Relaxed crystal structures

Cu3ScS3 (R-3), relaxed in r2SCAN+rVV10:
{"group": "R-3", "cell": {"a": 6.503, "c": 18.372}, "sites": [["Cu", "18f", -0.0001, 0.3363, 0.124], ["Sc", "6c", 0, 0, 0.3336], ["S", "18f", 0.0012, 0.3366, 0.9206]]}

CaCu2S2 (Pnnm), relaxed in r2SCAN+rVV10:
{"group": "Pnnm", "cell": {"a": 7.501, "b": 6.084, "c": 3.888}, "sites": [["Ca", "2a", 0, 0, 0], ["Cu", "4g", 0.1718, 0.537, 0], ["S", "4g", 0.3379, 0.2274, 0]]}
